Relaxed crystal structures

ZnSn2O5 (Cmcm), relaxed in r2SCANh:
{"group": "Cmcm", "cell": {"a": 3.921, "b": 10.287, "c": 10.255}, "sites": [["Zn", "4c", 0, 0.1821, 0.25], ["Sn", "8f", 0, 0.1368, 0.567], ["O", "4c", 0, 0.7758, 0.25], ["O", "8f", 0, 0.0512, 0.1132], ["O", "8f", 0, 0.3079, 0.0598]]}

Zn8HfSn15O40 (Cm), relaxed in r2SCANh:
{"group": "Cm", "cell": {"a": 20.56, "b": 7.842, "c": 14.52, "beta": 134.89}, "sites": [["Zn", "2a", 0, 0, 0], ["Zn", "2a", 0.0682, 0, 0.6364], ["Zn", "2a", 0.4994, 0, 0.9977], ["Zn", "2a", 0.5686, 0, 0.6358], ["Zn", "4b", 0.2494, 0.2514, 0.4989], ["Zn", "4b", 0.3191, 0.2504, 0.1362], ["Hf", "2a", 0.6351, 0, 0.9515], ["Sn", "2a", 0.1374, 0, 0.9576], ["Sn", "2a", 0.2487, 0, 0.6805], ["Sn", "2a", 0.3194, 0, 0.9547], ["Sn", "2a", 0.429, 0, 0.6765], ["Sn", "2a", 0.7491, 0, 0.6803], ["Sn", "2a", 0.8201, 0, 0.9547], ["Sn", "2a", 0.9337, 0, 0.6828], ["Sn", "4b", 0.0691, 0.2504, 0.4546], ["Sn", "4b", 0.1815, 0.2511, 0.1809], ["Sn", "4b", 0.3857, 0.2509, 0.4536], ["Sn", "4b", 0.4991, 0.2501, 0.1805], ["O", "2a", 0.0044, 0, 0.8708], ["O", "2a", 0.0665, 0, 0.7689], ["O", "2a", 0.098, 0, 0.5109], ["O", "2a", 0.1616, 0, 0.1298], ["O", "2a", 0.2019, 0, 0.7668], ["O", "2a", 0.2718, 0, 0.0428], ["O", "2a", 0.295, 0, 0.5908], ["O", "2a", 0.3659, 0, 0.8681], ["O", "2a", 0.4036, 0, 0.5045], ["O", "2a", 0.4697, 0, 0.1252], ["O", "2a", 0.5004, 0, 0.8641], ["O", "2a", 0.5632, 0, 0.7643], ["O", "2a", 0.6025, 0, 0.5086], ["O", "2a", 0.6519, 0, 0.1215], ["O", "2a", 0.7023, 0, 0.7663], ["O", "2a", 0.7723, 0, 0.0395], ["O", "2a", 0.798, 0, 0.5945], ["O", "2a", 0.8663, 0, 0.8681], ["O", "2a", 0.9148, 0, 0.5126], ["O", "2a", 0.9668, 0, 0.1261], ["O", "4b", 0.0206, 0.2579, 0.5411], ["O", "4b", 0.0466, 0.2446, 0.093], ["O", "4b", 0.116, 0.2451, 0.3685], ["O", "4b", 0.1592, 0.2503, 0.0096], ["O", "4b", 0.2176, 0.2492, 0.6251], ["O", "4b", 0.2534, 0.2574, 0.3692], ["O", "4b", 0.314, 0.2564, 0.265], ["O", "4b", 0.3509, 0.2488, 0.0099], ["O", "4b", 0.4085, 0.2513, 0.6253], ["O", "4b", 0.4522, 0.246, 0.2668]]}

Zn8Sn15GeO40 (Cm), relaxed in r2SCANh:
{"group": "Cm", "cell": {"a": 20.461, "b": 7.8, "c": 14.436, "beta": 134.79}, "sites": [["Zn", "2a", 0, 0, 0], ["Zn", "2a", 0.067, 0, 0.6343], ["Zn", "2a", 0.493, 0, 0.9936], ["Zn", "2a", 0.5677, 0, 0.6375], ["Zn", "4b", 0.2501, 0.2444, 0.503], ["Zn", "4b", 0.3186, 0.2465, 0.1358], ["Sn", "2a", 0.1355, 0, 0.9536], ["Sn", "2a", 0.3143, 0, 0.943], ["Sn", "2a", 0.4308, 0, 0.6845], ["Sn", "2a", 0.6366, 0, 0.9569], ["Sn", "2a", 0.7496, 0, 0.6836], ["Sn", "2a", 0.8192, 0, 0.9569], ["Sn", "2a", 0.9304, 0, 0.6805], ["Sn", "4b", 0.0715, 0.2495, 0.457], ["Sn", "4b", 0.182, 0.2492, 0.182], ["Sn", "4b", 0.3855, 0.2493, 0.4546], ["Sn", "4b", 0.4986, 0.2479, 0.1803], ["Ge", "2a", 0.2448, 0, 0.6759], ["O", "2a", 0.003, 0, 0.8692], ["O", "2a", 0.0635, 0, 0.7644], ["O", "2a", 0.1079, 0, 0.5077], ["O", "2a", 0.1612, 0, 0.1268], ["O", "2a", 0.1989, 0, 0.7527], ["O", "2a", 0.269, 0, 0.0355], ["O", "2a", 0.2938, 0, 0.5991], ["O", "2a", 0.3553, 0, 0.8476], ["O", "2a", 0.4148, 0, 0.5133], ["O", "2a", 0.4671, 0, 0.113], ["O", "2a", 0.504, 0, 0.8731], ["O", "2a", 0.5637, 0, 0.7677], ["O", "2a", 0.6027, 0, 0.5163], ["O", "2a", 0.658, 0, 0.1284], ["O", "2a", 0.7016, 0, 0.7689], ["O", "2a", 0.7723, 0, 0.0448], ["O", "2a", 0.7958, 0, 0.5948], ["O", "2a", 0.8667, 0, 0.8713], ["O", "2a", 0.9044, 0, 0.5081], ["O", "2a", 0.9656, 0, 0.1303], ["O", "4b", 0.0207, 0.2408, 0.5408], ["O", "4b", 0.0464, 0.2418, 0.0928], ["O", "4b", 0.1165, 0.2613, 0.3682], ["O", "4b", 0.1599, 0.2502, 0.0098], ["O", "4b", 0.22, 0.2405, 0.6315], ["O", "4b", 0.2533, 0.2396, 0.3708], ["O", "4b", 0.3148, 0.2534, 0.2664], ["O", "4b", 0.3493, 0.2469, 0.0077], ["O", "4b", 0.4065, 0.2475, 0.6265], ["O", "4b", 0.4528, 0.2398, 0.268]]}

CaZn7Sn16O40 (Fmm2), relaxed in r2SCANh:
{"group": "Fmm2", "cell": {"a": 7.832, "b": 20.673, "c": 20.681}, "sites": [["Ca", "4a", 0, 0, 0], ["Zn", "4a", 0, 0, 0.4977], ["Zn", "8b", 0.25, 0.25, 0.0647], ["Zn", "8c", 0, 0.2473, 0.3144], ["Zn", "8d", 0.2479, 0, 0.7454], ["Sn", "8c", 0, 0.0909, 0.3382], ["Sn", "8c", 0, 0.0935, 0.8342], ["Sn", "8c", 0, 0.1584, 0.4744], ["Sn", "8c", 0, 0.1605, 0.9712], ["Sn", "16e", 0.2485, 0.159, 0.2241], ["Sn", "16e", 0.2486, 0.0934, 0.5882], ["O", "4a", 0, 0, 0.2947], ["O", "4a", 0, 0, 0.7924], ["O", "8b", 0.25, 0.25, 0.2672], ["O", "8c", 0, 0.0682, 0.4324], ["O", "8c", 0, 0.0724, 0.9266], ["O", "8c", 0, 0.0962, 0.06], ["O", "8c", 0, 0.1017, 0.5611], ["O", "8c", 0, 0.1539, 0.7497], ["O", "8c", 0, 0.1564, 0.2529], ["O", "8c", 0, 0.1801, 0.3806], ["O", "8c", 0, 0.1841, 0.8775], ["O", "8c", 0, 0.2497, 0.5167], ["O", "8d", 0.2292, 0, 0.5491], ["O", "16e", 0.247, 0.0694, 0.1815], ["O", "16e", 0.2465, 0.1825, 0.1305], ["O", "16e", 0.2479, 0.155, 0.0013], ["O", "16e", 0.2486, 0.0958, 0.3088]]}

Zn8ZrSn15O40 (Cm), relaxed in r2SCANh:
{"group": "Cm", "cell": {"a": 20.567, "b": 7.845, "c": 14.519, "beta": 134.87}, "sites": [["Zn", "2a", 0, 0, 0], ["Zn", "2a", 0.0681, 0, 0.6364], ["Zn", "2a", 0.4993, 0, 0.9973], ["Zn", "2a", 0.5686, 0, 0.6348], ["Zn", "4b", 0.2491, 0.252, 0.4985], ["Zn", "4b", 0.3192, 0.2509, 0.1364], ["Zr", "2a", 0.6344, 0, 0.9496], ["Sn", "2a", 0.1375, 0, 0.9579], ["Sn", "2a", 0.2485, 0, 0.6804], ["Sn", "2a", 0.3194, 0, 0.9545], ["Sn", "2a", 0.4277, 0, 0.6747], ["Sn", "2a", 0.7491, 0, 0.6804], ["Sn", "2a", 0.8205, 0, 0.9551], ["Sn", "2a", 0.9338, 0, 0.683], ["Sn", "4b", 0.069, 0.2504, 0.4544], ["Sn", "4b", 0.1812, 0.2514, 0.1808], ["Sn", "4b", 0.3853, 0.2512, 0.4532], ["Sn", "4b", 0.499, 0.25, 0.1804], ["O", "2a", 0.0046, 0, 0.871], ["O", "2a", 0.0665, 0, 0.7691], ["O", "2a", 0.0975, 0, 0.5109], ["O", "2a", 0.1624, 0, 0.1307], ["O", "2a", 0.2018, 0, 0.7668], ["O", "2a", 0.2718, 0, 0.0427], ["O", "2a", 0.2942, 0, 0.5898], ["O", "2a", 0.3657, 0, 0.8678], ["O", "2a", 0.4017, 0, 0.5026], ["O", "2a", 0.4701, 0, 0.1248], ["O", "2a", 0.4991, 0, 0.8622], ["O", "2a", 0.5618, 0, 0.7618], ["O", "2a", 0.6026, 0, 0.5088], ["O", "2a", 0.65, 0, 0.1206], ["O", "2a", 0.7024, 0, 0.7667], ["O", "2a", 0.7733, 0, 0.0405], ["O", "2a", 0.798, 0, 0.5947], ["O", "2a", 0.8663, 0, 0.8681], ["O", "2a", 0.9154, 0, 0.5129], ["O", "2a", 0.9665, 0, 0.1266], ["O", "4b", 0.0202, 0.259, 0.5406], ["O", "4b", 0.0464, 0.2428, 0.0929], ["O", "4b", 0.1158, 0.2448, 0.3684], ["O", "4b", 0.1592, 0.2498, 0.0099], ["O", "4b", 0.2174, 0.2492, 0.625], ["O", "4b", 0.2532, 0.2587, 0.369], ["O", "4b", 0.3136, 0.2582, 0.2647], ["O", "4b", 0.351, 0.2485, 0.0098], ["O", "4b", 0.4082, 0.2517, 0.6249], ["O", "4b", 0.4522, 0.2447, 0.2667]]}

Zn8TiSn15O40 (Cm), relaxed in r2SCANh:
{"group": "Cm", "cell": {"a": 20.509, "b": 7.81, "c": 14.486, "beta": 134.93}, "sites": [["Zn", "2a", 0, 0, 0], ["Zn", "2a", 0.0687, 0, 0.5015], ["Zn", "2a", 0.4976, 0, 0.9962], ["Zn", "2a", 0.5683, 0, 0.4982], ["Zn", "4b", 0.2514, 0.2435, 0.9992], ["Zn", "4b", 0.3193, 0.2494, 0.5005], ["Ti", "2a", 0.2493, 0, 0.8148], ["Sn", "2a", 0.1373, 0, 0.3181], ["Sn", "2a", 0.3177, 0, 0.6829], ["Sn", "2a", 0.4316, 0, 0.1798], ["Sn", "2a", 0.6366, 0, 0.3163], ["Sn", "2a", 0.7491, 0, 0.8177], ["Sn", "2a", 0.819, 0, 0.6832], ["Sn", "2a", 0.9334, 0, 0.1835], ["Sn", "4b", 0, 0.2497, 0.8178], ["Sn", "4b", 0.0707, 0.2489, 0.684], ["Sn", "4b", 0.1831, 0.2501, 0.1829], ["Sn", "4b", 0.3868, 0.2494, 0.3169], ["O", "2a", 0.0049, 0, 0.1382], ["O", "2a", 0.0667, 0, 0.3651], ["O", "2a", 0.0976, 0, 0.6811], ["O", "2a", 0.1617, 0, 0.1942], ["O", "2a", 0.203, 0, 0.6417], ["O", "2a", 0.2721, 0, 0.5014], ["O", "2a", 0.2987, 0, 0.9975], ["O", "2a", 0.3586, 0, 0.8629], ["O", "2a", 0.4067, 0, 0.303], ["O", "2a", 0.4692, 0, 0.8191], ["O", "2a", 0.5039, 0, 0.1351], ["O", "2a", 0.5644, 0, 0.3606], ["O", "2a", 0.6052, 0, 0.701], ["O", "2a", 0.658, 0, 0.1884], ["O", "2a", 0.7018, 0, 0.6371], ["O", "2a", 0.7722, 0, 0.5011], ["O", "2a", 0.7976, 0, 0.9997], ["O", "2a", 0.8663, 0, 0.8634], ["O", "2a", 0.9144, 0, 0.3156], ["O", "2a", 0.9659, 0, 0.8044], ["O", "4b", 0.0216, 0.2599, 0.5], ["O", "4b", 0.0472, 0.2449, 0.0004], ["O", "4b", 0.1173, 0.242, 0.8639], ["O", "4b", 0.1613, 0.2504, 0.3107], ["O", "4b", 0.2194, 0.2408, 0.8084], ["O", "4b", 0.254, 0.2535, 0.1364], ["O", "4b", 0.3159, 0.2523, 0.3634], ["O", "4b", 0.3508, 0.2481, 0.6928], ["O", "4b", 0.409, 0.2511, 0.1898], ["O", "4b", 0.4531, 0.2409, 0.6382]]}

Zn8TiSn15O40 (Cm), relaxed in HSEsol:
{"group": "Cm", "cell": {"a": 20.404, "b": 7.769, "c": 14.414, "beta": 134.93}, "sites": [["Zn", "2a", 0, 0, 0], ["Zn", "2a", 0.0686, 0, 0.6357], ["Zn", "2a", 0.4973, 0, 0.9986], ["Zn", "2a", 0.5681, 0, 0.638], ["Zn", "4b", 0.2515, 0.244, 0.5037], ["Zn", "4b", 0.3191, 0.2493, 0.1377], ["Ti", "2a", 0.249, 0, 0.6829], ["Sn", "2a", 0.1372, 0, 0.9563], ["Sn", "2a", 0.3175, 0, 0.9519], ["Sn", "2a", 0.4316, 0, 0.6834], ["Sn", "2a", 0.6366, 0, 0.9567], ["Sn", "2a", 0.749, 0, 0.6804], ["Sn", "2a", 0.8189, 0, 0.9546], ["Sn", "2a", 0.9332, 0, 0.6829], ["Sn", "4b", 0.0708, 0.2488, 0.4574], ["Sn", "4b", 0.183, 0.2501, 0.1832], ["Sn", "4b", 0.3867, 0.2494, 0.4565], ["Sn", "4b", 0.4999, 0.2501, 0.1821], ["O", "2a", 0.0047, 0, 0.8712], ["O", "2a", 0.0665, 0, 0.7681], ["O", "2a", 0.099, 0, 0.5147], ["O", "2a", 0.1608, 0, 0.1283], ["O", "2a", 0.2029, 0, 0.7636], ["O", "2a", 0.2719, 0, 0.0423], ["O", "2a", 0.2987, 0, 0.6], ["O", "2a", 0.3582, 0, 0.8536], ["O", "2a", 0.408, 0, 0.5113], ["O", "2a", 0.4687, 0, 0.1186], ["O", "2a", 0.504, 0, 0.8727], ["O", "2a", 0.5644, 0, 0.7682], ["O", "2a", 0.6048, 0, 0.5102], ["O", "2a", 0.6579, 0, 0.1272], ["O", "2a", 0.7017, 0, 0.7664], ["O", "2a", 0.7723, 0, 0.0434], ["O", "2a", 0.7974, 0, 0.5952], ["O", "2a", 0.8662, 0, 0.8692], ["O", "2a", 0.9141, 0, 0.5132], ["O", "2a", 0.9661, 0, 0.1267], ["O", "4b", 0.0217, 0.2581, 0.5432], ["O", "4b", 0.0471, 0.2456, 0.0938], ["O", "4b", 0.1172, 0.2438, 0.3705], ["O", "4b", 0.1617, 0.2503, 0.0122], ["O", "4b", 0.2194, 0.2411, 0.6301], ["O", "4b", 0.254, 0.2524, 0.3714], ["O", "4b", 0.3158, 0.2517, 0.2683], ["O", "4b", 0.3508, 0.2481, 0.0092], ["O", "4b", 0.4084, 0.2509, 0.6275], ["O", "4b", 0.4531, 0.2422, 0.2678]]}

MgZn7Sn16O40 (Fmm2), relaxed in r2SCANh:
{"group": "Fmm2", "cell": {"a": 7.839, "b": 20.5, "c": 20.577}, "sites": [["Mg", "4a", 0, 0, 0], ["Zn", "4a", 0, 0, 0.4983], ["Zn", "8b", 0.25, 0.25, 0.0662], ["Zn", "8c", 0, 0.2499, 0.3161], ["Zn", "8d", 0.2497, 0, 0.7484], ["Sn", "8c", 0, 0.0913, 0.8389], ["Sn", "8c", 0, 0.0916, 0.3392], ["Sn", "8c", 0, 0.1579, 0.975], ["Sn", "8c", 0, 0.1588, 0.476], ["Sn", "16e", 0.2499, 0.0915, 0.5889], ["Sn", "16e", 0.2496, 0.1584, 0.2257], ["O", "4a", 0, 0, 0.2956], ["O", "4a", 0, 0, 0.7947], ["O", "8b", 0.25, 0.25, 0.2693], ["O", "8c", 0, 0.0677, 0.9325], ["O", "8c", 0, 0.0687, 0.4333], ["O", "8c", 0, 0.0904, 0.0597], ["O", "8c", 0, 0.0982, 0.5623], ["O", "8c", 0, 0.1548, 0.2538], ["O", "8c", 0, 0.1549, 0.7529], ["O", "8c", 0, 0.1817, 0.382], ["O", "8c", 0, 0.1816, 0.8813], ["O", "8c", 0, 0.2496, 0.0193], ["O", "8d", 0.2431, 0, 0.545], ["O", "16e", 0.243, 0.1816, 0.1317], ["O", "16e", 0.2494, 0.0684, 0.6829], ["O", "16e", 0.2488, 0.1547, 0.0034], ["O", "16e", 0.25, 0.0951, 0.3112]]}

Zn8Sn15SiO40 (Cm), relaxed in r2SCANh:
{"group": "Cm", "cell": {"a": 20.43, "b": 7.776, "c": 14.396, "beta": 134.79}, "sites": [["Zn", "2a", 0, 0, 0], ["Zn", "2a", 0.0672, 0, 0.4996], ["Zn", "2a", 0.4875, 0, 0.9872], ["Zn", "2a", 0.5673, 0, 0.4964], ["Zn", "4b", 0.2502, 0.2415, 0.9963], ["Zn", "4b", 0.3188, 0.245, 0.5023], ["Sn", "2a", 0.1347, 0, 0.317], ["Sn", "2a", 0.3114, 0, 0.6865], ["Sn", "2a", 0.4297, 0, 0.1734], ["Sn", "2a", 0.6371, 0, 0.3162], ["Sn", "2a", 0.7496, 0, 0.8151], ["Sn", "2a", 0.8191, 0, 0.6811], ["Sn", "2a", 0.929, 0, 0.1787], ["Sn", "4b", 0.0735, 0.2484, 0.6883], ["Sn", "4b", 0.1817, 0.2489, 0.1815], ["Sn", "4b", 0.3854, 0.2487, 0.3169], ["Sn", "4b", 0.4984, 0.2469, 0.8171], ["Si", "2a", 0.2424, 0, 0.8122], ["O", "2a", 0.0022, 0, 0.1362], ["O", "2a", 0.0623, 0, 0.3619], ["O", "2a", 0.1157, 0, 0.7215], ["O", "2a", 0.1603, 0, 0.195], ["O", "2a", 0.1976, 0, 0.6509], ["O", "2a", 0.2676, 0, 0.5036], ["O", "2a", 0.2919, 0, 0.9811], ["O", "2a", 0.3484, 0, 0.8618], ["O", "2a", 0.4177, 0, 0.3209], ["O", "2a", 0.4651, 0, 0.8222], ["O", "2a", 0.5043, 0, 0.1335], ["O", "2a", 0.5627, 0, 0.3573], ["O", "2a", 0.6035, 0, 0.6889], ["O", "2a", 0.6603, 0, 0.1901], ["O", "2a", 0.701, 0, 0.633], ["O", "2a", 0.7728, 0, 0.4998], ["O", "2a", 0.7948, 0, 0.9954], ["O", "2a", 0.8667, 0, 0.8617], ["O", "2a", 0.9012, 0, 0.2965], ["O", "2a", 0.9654, 0, 0.7997], ["O", "4b", 0.0205, 0.2355, 0.5016], ["O", "4b", 0.0458, 0.2417, 0.9997], ["O", "4b", 0.1169, 0.2666, 0.866], ["O", "4b", 0.1594, 0.2498, 0.3097], ["O", "4b", 0.2217, 0.2348, 0.8082], ["O", "4b", 0.2535, 0.2344, 0.1358], ["O", "4b", 0.3145, 0.2516, 0.3636], ["O", "4b", 0.3485, 0.2458, 0.6911], ["O", "4b", 0.4054, 0.246, 0.1847], ["O", "4b", 0.4536, 0.2402, 0.6382]]}
